Relaxed surfaces of Pd2Ir2AsSbSn2Hf4 (C2)

Miller indices refer to the conventional cell with roughly a = 14.0 Å, b = 6.3 Å, c = 6.3 Å, beta = 116.6°. A slab's termination, or an adsorbate's site, needn't be the most stable one. Unless it was free, the lattice is the bulk crystal's, which may come from another functional.

A (111) slab (3 As, 12 Hf, 6 Ir, 6 Pd, 3 Sb and 6 Sn atoms), relaxed in r2SCAN with the first 12 atoms held:
36
Lattice="7.6691 0 0 -0.0013 8.8694 0 0 0 24.0732" pbc="T T F"
Hf 5.737 1.095 11.131
Hf 1.918 3.35 11.118
Hf 5.757 5.565 11.16
Hf 1.907 7.745 11.174
Pd 4.482 3.328 11.996
Ir 4.524 7.763 12.048
Pd 0.603 1.075 12.072
Ir 0.598 5.576 12.075
As 7.016 7.743 12.937
Sn 3.193 1.112 12.951
Sb 7.029 3.328 12.954
Sn 3.195 5.543 12.955
Hf 3.217 1.188 7.595
Hf 3.174 5.468 7.6
Hf 6.987 7.806 7.643
Hf 7.039 3.301 7.679
Pd 1.918 7.757 8.33
Ir 5.717 1.134 8.432
Ir 1.958 3.336 8.412
Pd 5.709 5.522 8.393
Sn 0.658 1.093 9.344
As 4.469 3.323 9.335
Sn 0.627 5.566 9.334
Sb 4.435 7.758 9.332
Hf 0.64 1.071 14.789
Hf 4.457 3.321 14.813
Hf 0.651 5.555 14.784
Hf 4.449 7.779 14.788
Ir 7.078 3.311 15.599
Pd 7.006 7.758 15.591
Ir 3.171 1.155 15.657
Pd 3.175 5.512 15.688
As 1.878 3.273 16.155
Sn 5.74 1.141 16.415
Sn 5.769 5.5 16.401
Sb 1.911 7.784 16.493

A (001) slab (4 As, 16 Hf, 8 Ir, 8 Pd, 4 Sb and 8 Sn atoms), relaxed in r2SCAN:
48
Lattice="6.2707 0 0 0 13.9979 0 0 0 26.2151" pbc="T T F"
Sb 1.707 1.48 7.418
Hf 4.848 1.616 7.779
Pd 6.239 13.375 8.361
Pd 2.95 6.313 8.463
Sn 4.77 4.325 8.714
Sn 1.672 11.104 8.68
Hf 1.565 4.129 9.006
Hf 4.745 11.195 9.01
Ir 3.236 2.095 9.69
Ir 6.225 9.101 9.714
Hf 1.614 13.986 10.242
As 1.443 7.044 10.335
Hf 4.701 6.981 10.309
As 4.659 13.99 10.315
Ir 0.002 4.926 11.018
Ir 3.191 11.958 10.999
Hf 1.527 9.807 11.609
Sn 1.559 2.781 11.745
Hf 4.719 2.832 11.701
Sn 4.637 9.77 11.738
Pd 6.238 0.657 12.333
Pd 3.072 7.67 12.377
Hf 1.526 5.594 13.104
Sb 4.678 5.611 13.129
Sb 1.542 12.575 13.087
Hf 4.661 12.592 13.111
Pd 6.207 10.516 13.838
Pd 3.103 3.531 13.882
Hf 1.583 1.356 14.514
Sn 4.695 1.408 14.47
Sn 1.502 8.417 14.477
Hf 4.662 8.379 14.606
Ir 0.056 6.228 15.216
Ir 3.137 13.26 15.197
As 1.524 4.196 15.9
As 4.578 11.142 15.881
Hf 1.566 11.205 15.906
Hf 4.749 4.2 15.973
Ir 0.1 2.093 16.525
Ir 3.09 9.086 16.501
Hf 4.7 0.06 17.209
Hf 1.61 6.991 17.205
Sn 4.808 7.082 17.535
Sn 1.635 13.861 17.501
Pd 6.086 11.873 17.752
Pd 3.103 4.811 17.854
Hf 1.712 2.572 18.436
Sb 4.843 2.709 18.797

A (110) slab (2 As, 8 Hf, 4 Ir, 4 Pd, 2 Sb and 4 Sn atoms), relaxed in r2SCAN with the first 9 atoms held:
24
Lattice="6.2725 0 0 3.136 6.9986 0 0 0 25.552" pbc="T T F"
As 3.136 4.903 11.019
Hf 6.272 4.901 11.024
Pd 4.679 2.837 11.741
Sn 3.139 0.689 12.446
Hf 6.301 0.67 12.44
Pd 7.866 5.562 13.106
Sb 6.272 3.486 13.848
Hf 3.136 3.474 13.872
Ir 1.59 1.416 14.589
Pd 4.451 1.158 7.657
Sb 5.98 6.038 8.021
Hf 3.033 6.317 8.427
Ir 7.874 4.269 9.182
Sn 6.21 2.168 9.44
Hf 3.04 2.036 9.692
Ir 4.617 6.955 10.383
Sn 3.164 6.316 15.278
Hf 6.268 6.3 15.317
Ir 4.668 4.119 15.89
As 3.158 2.032 16.619
Hf 6.353 2.183 16.668
Pd 7.825 6.938 17.324
Hf 2.914 4.487 17.764
Sn 6.118 4.793 18.206

A (100) slab (2 As, 8 Hf, 4 Ir, 4 Pd, 2 Sb and 4 Sn atoms), relaxed in r2SCAN with the first 12 atoms held:
24
Lattice="6.2707 0 0 0 6.2725 0 0 0 25.9951" pbc="T T F"
Hf 4.708 0.028 10.608
Hf 1.573 3.108 10.649
Sn 4.705 3.139 10.628
Sn 1.569 6.269 10.629
Ir 0.024 1.59 12.238
Pd 3.112 4.679 12.233
Hf 1.547 0 13.757
Sb 4.706 0 13.757
As 1.542 3.136 13.757
Hf 4.732 3.136 13.757
Pd 3.112 1.593 15.281
Ir 0.024 4.682 15.276
Sb 1.386 2.96 7.283
As 4.68 6.253 7.522
Hf 4.31 3.473 7.671
Hf 1.96 5.973 7.654
Pd 0.007 4.708 9.04
Ir 3.139 1.574 9.069
Hf 1.604 3.206 16.835
Hf 4.684 6.201 16.863
Sn 1.539 0.035 16.959
Sn 4.743 3.097 16.959
Ir 3.144 4.705 18.237
Pd 0.006 1.566 18.387

A (11-1) slab (3 As, 12 Hf, 6 Ir, 6 Pd, 3 Sb and 6 Sn atoms), relaxed in r2SCAN with the first 12 atoms held:
36
Lattice="7.6691 0 0 2.5406 7.2362 0 0 0 26.1448" pbc="T T F"
Pd 4.502 1.832 11.935
Hf 7.037 0.891 11.955
Sn 1.913 2.711 11.973
Hf 4.453 4.538 11.99
Ir 1.942 5.453 12.002
Sn 7.015 6.333 11.968
Hf 3.188 0.878 14.21
Pd 0.624 1.756 14.188
Sb 5.746 2.713 14.189
Hf 8.302 4.552 14.17
Ir 5.685 5.426 14.188
As 3.193 6.315 14.168
Sn 1.787 2.579 7.248
Sn 6.849 6.267 7.25
Hf 6.953 0.929 7.642
Hf 4.434 4.426 7.628
Pd 9.541 5.4 7.614
Ir 4.52 1.863 7.778
Hf 3.174 0.94 9.721
Hf 8.297 4.488 9.732
Sb 3.186 6.328 9.749
Ir 8.217 1.791 9.763
As 5.784 2.725 9.775
Pd 5.717 5.365 9.759
Sn 1.953 2.744 16.345
Ir 4.476 1.814 16.396
Pd 1.943 5.457 16.354
Sn 7.04 6.351 16.396
Hf 7.056 0.95 16.497
Hf 4.505 4.531 16.461
Ir 0.692 1.872 18.504
Hf 8.31 4.481 18.5
Hf 3.273 1.028 18.551
As 5.709 2.667 18.616
Pd 5.762 5.434 18.573
Sb 3.085 6.286 18.836

A (31-1) slab (3 As, 12 Hf, 6 Ir, 6 Pd, 3 Sb and 6 Sn atoms), relaxed in r2SCAN with the first 12 atoms held:
36
Lattice="7.6693 0 0 0.0016 8.8694 0 0 0 24.077" pbc="T T F"
Sn 1.912 1.111 11.132
As 5.757 3.307 11.118
Sn 1.91 5.542 11.136
Sb 5.746 7.762 11.135
Ir 6.985 1.14 12.013
Pd 3.241 3.327 12.033
Pd 6.99 5.508 12.016
Ir 3.207 7.761 12.09
Hf 4.472 1.093 12.93
Hf 0.6 3.308 12.95
Hf 0.657 7.783 12.94
Hf 4.453 5.563 12.959
Sb 0.599 3.356 7.609
Sn 4.486 1.133 7.694
Sn 4.459 5.513 7.682
As 0.642 7.718 7.934
Pd 1.892 1.098 8.397
Ir 1.892 5.572 8.427
Pd 5.768 7.752 8.448
Ir 5.734 3.33 8.551
Hf 7.037 1.127 9.308
Hf 3.166 3.341 9.294
Hf 7.029 5.522 9.303
Hf 3.167 7.753 9.286
Sn 7.04 5.55 14.741
As 3.177 7.753 14.729
Sn 7.008 1.105 14.75
Sb 3.185 3.318 14.75
Pd 4.421 1.073 15.696
Ir 0.647 3.32 15.712
Ir 4.43 5.578 15.654
Pd 0.664 7.768 15.712
Hf 5.758 3.364 16.448
Hf 5.701 7.729 16.412
Hf 1.877 1.123 16.483
Hf 1.923 5.538 16.481

A (20-1) slab (2 As, 8 Hf, 4 Ir, 4 Pd, 2 Sb and 4 Sn atoms), relaxed in r2SCAN with the first 9 atoms held:
24
Lattice="6.2707 0 0 3.1353 6.9991 0 0 0 25.5187" pbc="T T F"
Ir 3.159 3.476 11.045
Hf 4.708 5.577 11.689
Sn 7.84 5.609 11.708
Pd 6.247 0.757 12.411
Hf 1.597 2.811 13.107
As 4.677 2.811 13.107
Pd 6.247 4.865 13.804
Sn 1.569 0.013 14.507
Hf 4.708 0.045 14.526
Hf 4.387 6.704 7.79
As 7.98 6.876 7.755
Pd 6.365 2.079 8.268
Sn 4.699 4.079 8.776
Hf 7.926 4.345 8.926
Ir 6.195 6.31 9.619
Sb 1.602 1.443 10.314
Hf 4.701 1.396 10.285
Ir 3.105 2.148 15.145
Hf 4.639 4.167 15.889
Sb 7.806 4.28 16.024
Ir 3.111 6.381 16.496
Hf 1.477 1.471 17.159
Sn 4.458 1.261 17.555
Pd 6.08 3.409 17.932

A (30-1) slab (5 As, 20 Hf, 10 Ir, 10 Pd, 5 Sb and 10 Sn atoms), relaxed in r2SCAN:
60
Lattice="6.2707 0 0 0 17.7197 0 0 0 23.9548" pbc="T T F"
Sn 1.459 2.174 7.286
Sn 1.466 11.074 7.316
Sb 1.432 15.536 7.306
Pd 3.16 4.47 7.585
As 1.481 6.646 7.581
Hf 4.903 6.623 7.611
Pd 3.176 8.795 7.621
Hf 4.692 11.131 7.649
Hf 4.635 15.516 7.646
Hf 4.662 2.165 7.65
Ir 3.153 13.318 7.683
Ir 3.221 17.705 7.798
Hf 1.597 4.466 9.705
Hf 1.564 8.865 9.692
Hf 1.603 13.255 9.712
Hf 1.626 17.706 9.735
As 4.724 0.003 9.81
Pd 6.246 2.176 9.769
Sn 4.726 4.417 9.762
Ir 6.231 6.649 9.769
Sb 4.729 8.856 9.767
Ir 6.258 11.05 9.802
Sn 4.748 13.307 9.805
Pd 6.252 15.554 9.756
Pd 3.121 8.912 11.944
Ir 3.179 0.032 11.957
Sb 1.574 2.22 11.977
Hf 4.692 2.22 11.977
Ir 3.179 4.409 11.998
Hf 4.693 6.607 11.993
Sn 1.576 6.652 11.98
As 1.569 11.08 11.977
Hf 4.735 11.08 11.977
Pd 3.121 13.249 12.011
Sn 1.576 15.509 11.975
Hf 4.693 15.553 11.961
As 4.724 4.438 14.145
Sn 4.748 8.853 14.15
Sn 4.726 0.024 14.193
Pd 6.246 2.265 14.186
Hf 1.626 4.454 14.22
Pd 6.252 6.607 14.199
Hf 1.603 8.906 14.243
Ir 6.258 11.11 14.153
Sb 4.729 13.304 14.188
Ir 6.231 15.511 14.186
Hf 1.597 17.694 14.25
Hf 1.564 13.296 14.263
Ir 3.221 4.456 16.157
Hf 4.662 2.275 16.305
Hf 4.635 6.644 16.309
Ir 3.153 8.843 16.272
Hf 4.692 11.029 16.305
Pd 3.176 13.365 16.334
Hf 4.903 15.537 16.344
As 1.481 15.515 16.374
Pd 3.16 17.69 16.37
Sb 1.432 6.625 16.649
Sn 1.466 11.087 16.639
Sn 1.459 2.266 16.669

A (10-1) slab (4 As, 16 Hf, 8 Ir, 8 Pd, 4 Sb and 8 Sn atoms), relaxed in r2SCAN:
48
Lattice="6.2707 0 0 0 12.514 0 0 0 27.5889" pbc="T T F"
Pd 3.036 4.976 7.944
Ir 3.021 10.966 7.872
Sn 4.837 9.284 8.814
Sn 4.77 3.09 8.868
Sb 1.376 0.184 8.959
Hf 4.952 6.299 9.143
Hf 1.568 3.158 9.199
As 1.431 6.408 9.192
Hf 1.588 9.369 9.172
Hf 4.578 12.489 9.166
Ir 3.154 1.548 10.706
Ir 0.002 4.692 10.727
Pd 3.204 7.806 10.667
Pd 6.246 10.98 10.686
Hf 4.707 3.1 12.178
Hf 1.562 6.262 12.231
Sn 1.594 9.386 12.242
Hf 4.739 9.405 12.222
Hf 1.607 12.508 12.179
As 4.681 12.511 12.222
Sn 1.578 3.125 12.276
Sb 4.713 6.264 12.263
Pd 6.252 1.502 13.755
Pd 3.117 4.755 13.834
Ir 0.044 7.782 13.819
Ir 3.179 10.989 13.77
Sn 4.713 3.132 15.313
Sn 4.73 9.385 15.347
Sb 1.578 12.507 15.326
Hf 1.572 3.157 15.411
As 1.545 6.26 15.367
Hf 4.743 6.263 15.41
Hf 1.604 9.366 15.367
Hf 4.698 12.509 15.358
Ir 3.137 1.565 16.862
Ir 0.019 4.709 16.883
Pd 3.111 7.791 16.902
Pd 0.069 10.965 16.921
Hf 4.703 3.099 18.39
Hf 1.443 6.282 18.423
Hf 4.723 9.402 18.417
As 4.566 12.363 18.396
Hf 1.816 12.472 18.445
Sb 4.511 6.073 18.63
Sn 1.635 3.167 18.721
Sn 1.702 9.487 18.775
Pd 6.171 1.281 19.645
Ir 6.156 7.805 19.717

A (210) slab (5 As, 20 Hf, 10 Ir, 10 Pd, 5 Sb and 10 Sn atoms), relaxed in r2SCAN with the first 12 atoms held:
60
Lattice="6.2725 0 0 -0.0004 17.7169 0 0 0 23.9524" pbc="T T F"
Pd 4.729 14.371 11.929
Pd 4.679 1.14 11.986
Hf 0 3.324 11.96
As 3.136 3.328 11.956
Ir 4.682 5.475 11.959
Sn 3.133 7.738 11.975
Hf 6.244 7.75 11.992
Ir 4.726 9.969 12.023
Hf 0 12.148 11.995
Sb 3.136 12.166 11.976
Hf 0.028 16.58 11.963
Sn 3.139 16.596 11.975
Sn 3.017 3.346 7.327
Sn 3.049 12.157 7.269
Sb 3.015 16.515 7.344
As 3.018 7.786 7.542
Pd 4.675 1.061 7.599
Pd 4.708 5.621 7.625
Hf 0.061 7.829 7.583
Hf 6.229 12.129 7.616
Hf 0 3.325 7.663
Ir 4.764 9.917 7.653
Hf 6.259 16.499 7.668
Ir 4.803 14.342 7.824
Hf 3.091 1.105 9.715
Hf 3.142 5.505 9.728
Hf 3.213 9.933 9.696
Hf 3.144 14.413 9.705
Sn 6.267 1.083 9.753
Ir 1.52 3.339 9.789
Sb 0.003 5.56 9.772
Pd 1.555 7.736 9.768
Sn 0.044 9.96 9.806
Pd 1.553 12.193 9.768
As 0.062 14.368 9.791
Ir 1.51 16.562 9.758
Sb 0.055 1.096 14.143
Pd 1.598 3.295 14.149
Sn 0.041 5.507 14.153
Hf 3.201 5.507 14.223
Pd 1.522 7.78 14.198
As 0.009 9.952 14.158
Hf 3.14 9.963 14.224
Ir 1.488 12.111 14.177
Sn 0.001 14.39 14.19
Ir 1.542 16.596 14.194
Hf 3.181 1.056 14.268
Hf 3.106 14.388 14.269
Ir 4.776 1.048 16.233
Hf 6.213 3.299 16.343
Ir 4.721 5.515 16.281
Hf 6.182 7.684 16.295
Pd 4.726 9.924 16.267
Hf 6.256 12.153 16.274
Hf 0.12 16.64 16.345
Pd 4.7 14.445 16.357
As 3.048 16.638 16.404
Sb 2.974 7.712 16.628
Sn 3.006 12.165 16.624
Sn 3.025 3.264 16.693

A (010) slab (4 As, 16 Hf, 8 Ir, 8 Pd, 4 Sb and 8 Sn atoms), relaxed in r2SCAN with the first 20 atoms held:
48
Lattice="6.2725 0 0 -0.0004 12.514 0 0 0 27.5888" pbc="T T F"
As 0 0 12.2
Hf 3.136 0 12.206
Hf 0.028 3.108 12.231
Sn 3.139 3.128 12.228
Sb 0 6.257 12.229
Sn 3.133 9.386 12.228
Hf 6.244 9.406 12.231
Hf 3.136 6.257 12.256
Pd 4.73 1.524 13.771
Ir 1.59 4.738 13.818
Ir 4.682 7.776 13.818
Pd 1.542 10.99 13.771
Hf 0 6.257 15.341
As 3.136 6.257 15.336
Hf 0 0 15.391
Sb 3.136 0 15.365
Hf 3.108 3.149 15.367
Sn 6.269 3.129 15.363
Sn 0.003 9.385 15.363
Hf 3.164 9.365 15.367
Pd 1.657 10.958 7.746
Ir 1.798 5.014 8.165
Sn 6.218 3.1 8.86
Sn 6.213 9.309 8.877
Sb 3.276 0.114 8.981
Hf 6.143 6.273 9.114
Hf 0.025 0.027 9.171
Hf 3.064 3.094 9.172
As 3.366 6.523 9.224
Hf 3.242 9.355 9.183
Ir 1.528 1.511 10.72
Pd 4.722 4.676 10.698
Pd 1.533 7.842 10.684
Ir 4.738 10.987 10.707
Ir 1.563 1.543 16.891
Pd 4.683 4.703 16.884
Pd 1.616 7.801 16.881
Ir 4.675 10.983 16.906
Hf 0.06 3.064 18.422
Hf 3.244 6.324 18.41
Hf 6.245 9.464 18.421
As 0.131 12.377 18.429
Hf 2.999 12.441 18.447
Sb 0.224 6.06 18.6
Sn 3.084 3.165 18.725
Sn 3.04 9.478 18.734
Pd 4.838 1.346 19.718
Ir 4.831 7.756 19.685

A (101) slab (5 As, 20 Hf, 10 Ir, 10 Pd, 5 Sb and 10 Sn atoms), relaxed in r2SCAN:
60
Lattice="6.2707 0 0 0 17.7191 0 0 0 23.9527" pbc="T T F"
Sn 1.671 2.15 7.321
Sb 1.667 6.624 7.307
Sn 1.682 11.202 7.279
Hf 4.689 6.621 7.615
Pd 0.004 8.889 7.551
Hf 4.75 11.189 7.627
As 1.668 15.508 7.596
Hf 4.657 15.532 7.643
Hf 4.729 2.121 7.656
Pd 6.203 4.404 7.657
Ir 6.233 17.65 7.712
Ir 6.207 13.381 7.764
Hf 1.586 4.418 9.649
Hf 1.531 0.005 9.729
As 4.631 4.408 9.719
Ir 3.204 6.609 9.677
Hf 1.552 8.867 9.683
Sn 4.674 8.896 9.702
Ir 3.187 2.257 9.781
Pd 3.114 11.113 9.798
Hf 1.49 13.322 9.777
Pd 3.123 15.507 9.848
Sb 4.651 13.332 9.862
Sn 4.662 17.699 9.851
Pd 6.233 4.422 11.858
Sn 1.562 6.645 11.884
Hf 4.722 6.656 11.856
Ir 6.268 8.917 11.918
Sb 1.553 2.22 11.976
Hf 4.678 2.22 11.976
As 1.531 11.08 11.976
Hf 4.719 11.08 11.976
Ir 6.268 13.243 12.035
Pd 6.233 0.019 12.095
Sn 1.562 15.515 12.069
Hf 4.722 15.504 12.097
Sn 4.662 4.461 14.102
Pd 3.123 6.653 14.105
Sb 4.651 8.828 14.091
As 4.631 0.032 14.233
Ir 3.187 2.184 14.172
Hf 1.531 4.436 14.223
Hf 1.49 8.837 14.176
Pd 3.114 11.047 14.155
Hf 1.586 0.022 14.304
Hf 1.552 13.293 14.269
Sn 4.674 13.263 14.251
Ir 3.204 15.551 14.275
Ir 6.233 4.509 16.241
Ir 6.207 8.778 16.188
Pd 6.203 0.036 16.295
Hf 4.729 2.32 16.297
Hf 4.657 6.628 16.31
Hf 4.75 10.971 16.326
Hf 4.689 15.539 16.337
As 1.668 6.652 16.357
Pd 0.004 13.27 16.401
Sn 1.671 2.291 16.632
Sb 1.667 15.536 16.646
Sn 1.682 10.958 16.674

A (201) slab (6 As, 24 Hf, 12 Ir, 12 Pd, 6 Sb and 12 Sn atoms), relaxed in r2SCAN:
72
Lattice="6.2707 0 0 0 22.5983 0 0 0 25.4203" pbc="T T F"
As 4.655 22.469 7.716
Hf 2.016 22.514 7.804
Ir 3.106 2.216 8.107
Ir 0.074 13.662 8.074
Sn 1.719 15.798 8.132
Sn 4.804 4.416 8.152
Hf 1.564 4.303 8.498
Hf 4.779 15.6 8.545
Pd 6.158 17.836 8.921
Pd 3.032 6.485 8.996
Sb 4.751 8.667 9.085
Sb 1.598 19.915 9.096
Hf 4.598 20.088 9.228
Hf 1.458 8.603 9.35
Pd 3.037 10.787 9.676
Pd 0.075 22.136 9.703
Sn 4.629 12.93 9.997
Hf 4.687 1.762 10.074
Hf 1.522 13.169 10.061
Sn 1.527 1.737 10.19
Ir 0.032 3.942 10.611
Ir 3.172 15.273 10.568
Hf 4.695 6.074 10.947
Hf 1.573 17.39 10.904
As 1.484 6.062 11.037
As 4.639 17.422 10.967
Ir 0.039 8.187 11.436
Ir 3.176 19.53 11.367
Hf 4.688 10.371 11.797
Sn 1.52 10.451 11.831
Hf 1.596 21.683 11.892
Sn 4.726 21.743 11.866
Pd 6.203 12.592 12.286
Pd 3.104 1.284 12.356
Sb 4.671 3.46 12.721
Sb 1.535 14.768 12.699
Hf 4.67 14.752 12.668
Hf 1.534 3.477 12.752
Pd 3.068 5.636 13.135
Pd 6.24 16.945 13.065
Hf 4.731 19.144 13.528
Sn 4.655 7.777 13.589
Hf 1.553 7.858 13.624
Sn 1.59 19.084 13.554
Ir 3.174 10.041 13.985
Ir 0.041 21.297 14.053
As 4.619 12.167 14.383
As 1.504 0.807 14.454
Hf 4.708 0.838 14.517
Hf 1.56 12.155 14.473
Ir 3.167 14.287 14.809
Ir 0.037 2.955 14.852
Sn 4.662 16.491 15.23
Hf 1.552 16.467 15.347
Hf 4.657 5.06 15.359
Sn 1.494 5.299 15.423
Pd 6.172 7.442 15.745
Pd 3.21 18.691 15.717
Hf 4.594 9.626 16.07
Hf 1.463 20.739 16.192
Sb 1.615 9.562 16.335
Sb 4.733 20.912 16.325
Pd 6.168 11.744 16.424
Pd 3.023 0.392 16.5
Hf 1.644 2.628 16.875
Hf 4.699 13.925 16.923
Sn 4.855 2.431 17.288
Ir 3.209 4.567 17.347
Sn 1.669 13.813 17.269
Ir 6.241 16.012 17.313
Hf 5.151 18.313 17.616
As 1.52 18.358 17.704

A (310) slab (3 As, 12 Hf, 6 Ir, 6 Pd, 3 Sb and 6 Sn atoms), relaxed in r2SCAN with the first 15 atoms held:
36
Lattice="6.2725 0 0 3.136 11.2971 0 0 0 24.9982" pbc="T T F"
As 3.136 7.403 10.549
Hf 6.272 7.398 10.552
Ir 4.682 9.508 10.973
Sn 6.269 0.426 11.433
Hf 3.108 0.435 11.451
Ir 1.59 2.604 11.917
Hf 3.136 4.746 12.316
Sb 6.272 4.768 12.301
Pd 7.866 6.94 12.688
Hf 3.164 9.099 13.154
Sn 6.275 9.113 13.169
Pd 4.679 0.03 13.623
As 3.136 2.182 14.022
Hf 6.272 2.177 14.025
Ir 4.682 4.287 14.446
Ir 1.426 3.649 7.687
Sn 6.078 5.821 7.694
Hf 2.974 5.592 8.135
Ir 7.874 7.766 8.638
Sb 6.169 9.97 8.606
Hf 3.158 9.878 8.903
Pd 4.723 0.782 9.295
Sn 3.152 2.933 9.624
Hf 6.31 3.109 9.706
Pd 4.638 5.25 10.166
Sn 3.146 6.467 14.882
Hf 6.245 6.481 14.951
Ir 4.625 8.679 15.335
Hf 6.348 10.701 15.792
Sb 3.129 10.969 15.897
Pd 1.712 1.708 16.059
Hf 3.193 3.852 16.536
Sn 6.204 3.781 16.836
Pd 7.871 6.013 17.007
Hf 2.813 8.412 17.177
As 6.412 8.361 17.243

A (40-1) slab (6 As, 24 Hf, 12 Ir, 12 Pd, 6 Sb and 12 Sn atoms), relaxed in r2SCAN:
72
Lattice="6.2707 0 0 0 22.5989 0 0 0 25.42" pbc="T T F"
As 4.785 0.146 7.787
Hf 1.156 0.18 7.88
Pd 2.973 8.926 7.985
Pd 6.253 20.322 8.012
Sn 1.359 6.736 8.097
Sn 4.59 18.071 8.105
Hf 1.532 18.177 8.498
Hf 4.615 6.956 8.565
Ir 3.258 4.8 9.04
Sb 4.653 13.885 9.011
Sb 1.523 2.75 9.066
Ir 0.129 16.081 9.077
Hf 4.716 2.527 9.253
Hf 1.589 13.932 9.326
Ir 3.015 0.47 9.697
Ir 0.11 11.793 9.764
Sn 4.736 9.656 9.944
Hf 1.603 9.547 10.134
Sn 1.595 20.821 10.121
Hf 4.723 20.911 10.07
Pd 6.254 7.345 10.586
Pd 3.137 18.655 10.557
Hf 1.642 5.225 10.95
As 4.738 5.198 11.025
As 1.641 16.504 11.043
Hf 4.805 16.507 10.962
Pd 6.253 3.081 11.382
Pd 3.183 14.393 11.41
Hf 4.806 12.153 11.776
Hf 1.539 0.866 11.856
Sn 4.689 0.864 11.853
Sn 1.685 12.175 11.855
Ir 3.223 9.986 12.292
Ir 0.04 21.295 12.301
Sb 1.607 7.838 12.727
Hf 4.718 7.85 12.686
Hf 1.582 19.119 12.734
Sb 4.742 19.131 12.693
Ir 3.175 5.674 13.119
Ir 0.088 16.982 13.129
Sn 1.554 3.505 13.568
Hf 4.675 3.504 13.564
Hf 1.67 14.816 13.644
Sn 4.82 14.793 13.565
Pd 3.117 1.288 14.039
Pd 0.048 12.576 14.01
As 4.776 10.465 14.377
As 1.602 21.771 14.395
Hf 1.67 10.462 14.458
Hf 4.778 21.744 14.471
Pd 3.119 19.623 14.834
Pd 0.002 8.313 14.863
Hf 1.587 6.058 15.35
Sn 4.731 6.148 15.299
Hf 4.739 17.421 15.286
Sn 1.601 17.312 15.476
Ir 6.15 3.9 15.723
Ir 3.245 15.176 15.656
Hf 4.725 13.036 16.094
Hf 1.58 1.843 16.167
Ir 3.264 10.887 16.343
Sb 4.658 1.62 16.354
Sb 1.518 13.083 16.409
Ir 0.123 22.169 16.38
Hf 4.667 8.792 16.922
Hf 1.48 20.013 16.855
Sn 1.455 8.898 17.315
Sn 4.494 20.232 17.323
Pd 3.117 6.647 17.408
Pd 6.108 18.042 17.435
Hf 4.291 4.189 17.54
As 1.649 4.223 17.633
